Relaxed structures from a DFT study of Ti5P3 (Pnma)

They can include metastable forms and reference structures, such as a clean host or a free molecule. Learned potentials proposed many of the starting structures, and made any amorphous part.

A crystal (Ti5P3), relaxed in rev-vdW-DF2:
{"group": "Pnma", "cell": {"a": 9.724, "b": 7.41, "c": 6.476}, "sites": [["P", "4c", 0.0144, 0.75, 0.579], ["P", "8d", 0.1739, 0.5094, 0.0714], ["Ti", "4c", 0.0005, 0.25, 0.0291], ["Ti", "4c", 0.2077, 0.75, 0.3538], ["Ti", "4c", 0.2246, 0.25, 0.3409], ["Ti", "8d", 0.0714, 0.0462, 0.694]]}
